Relaxed point defects in Zr3RuO (Cmcm)

Each is one defect in a periodic cell, named by the atoms that it adds and removes. Nearby atoms may have rearranged, and its site needn't be the most stable one. Unless it was free, the lattice is the bulk crystal's, which may come from another functional.

One interstitial Se atom (O14Ru14SeZr42), relaxed in r2SCAN with the lattice free:
71
Lattice="0.0001 0.0871 8.9668 11.6026 5.7782 0.0609 23.2053 23.1129 0.2438" pbc="T T T"
Zr 6.607 4.214 0.571
Zr 14.943 9.979 0.635
Zr 11.604 9.965 0.662
Zr 16.601 15.77 0.693
Zr 19.868 15.757 0.696
Zr 25 21.411 0.756
Zr 33.016 27.189 0.817
Zr 8.267 6.533 2.198
Ru 23.207 19.857 2.214
Ru 4.985 2.888 2.348
Zr 13.293 12.164 2.321
Zr 16.59 12.234 2.295
Zr 11.604 6.68 2.397
Ru 9.894 8.73 2.429
Ru 13.315 8.73 2.429
Ru 14.951 14.385 2.442
Zr 21.518 17.942 2.382
Zr 18.221 18.013 2.356
Zr 26.544 23.868 2.381
Ru 18.223 14.445 2.47
Ru 31.462 25.941 2.564
O 23.207 21.863 2.783
Zr 6.641 4.276 3.965
Zr 11.604 10.06 4.092
Zr 14.943 10.074 4.073
Zr 16.567 15.832 4.087
Zr 19.868 15.852 4.134
Zr 24.871 21.652 4.077
Zr 33.145 27.43 4.138
O 8.268 5.815 4.488
O 11.604 6.002 4.576
O 13.252 11.621 4.588
O 16.591 11.612 4.566
O 18.22 17.391 4.627
O 21.559 17.399 4.649
O 26.543 23.15 4.671
Zr 1.677 1.629 4.99
Zr 9.929 7.407 5.051
Zr 14.903 13.183 5.111
Zr 18.214 13.166 5.073
Zr 19.908 18.962 5.172
Zr 23.207 19.034 5.201
Zr 28.2 24.723 5.195
Ru 3.393 3.051 6.559
Ru 11.604 8.864 6.619
Ru 16.574 14.552 6.742
Ru 19.815 14.607 6.681
Zr 23.207 22.33 6.72
Zr 8.268 5.19 6.757
Zr 16.589 10.992 6.832
Zr 13.285 10.964 6.863
Zr 21.526 16.742 6.924
Zr 18.222 16.77 6.893
Ru 21.464 20.311 6.909
Ru 24.949 20.311 6.909
Zr 26.543 22.525 6.94
Ru 29.84 26.108 6.864
Zr 1.824 1.871 8.287
Zr 9.782 7.649 8.348
Zr 14.935 13.177 8.511
Zr 18.193 13.242 8.491
Zr 23.207 18.936 8.603
Zr 19.876 18.955 8.572
Zr 28.22 24.798 8.613
Se 11.604 5.926 8.924
O 8.269 5.862 8.958
O 13.26 11.633 9.073
O 16.611 11.646 9.051
O 18.2 17.424 9.112
O 21.551 17.411 9.134
O 26.542 23.197 9.141
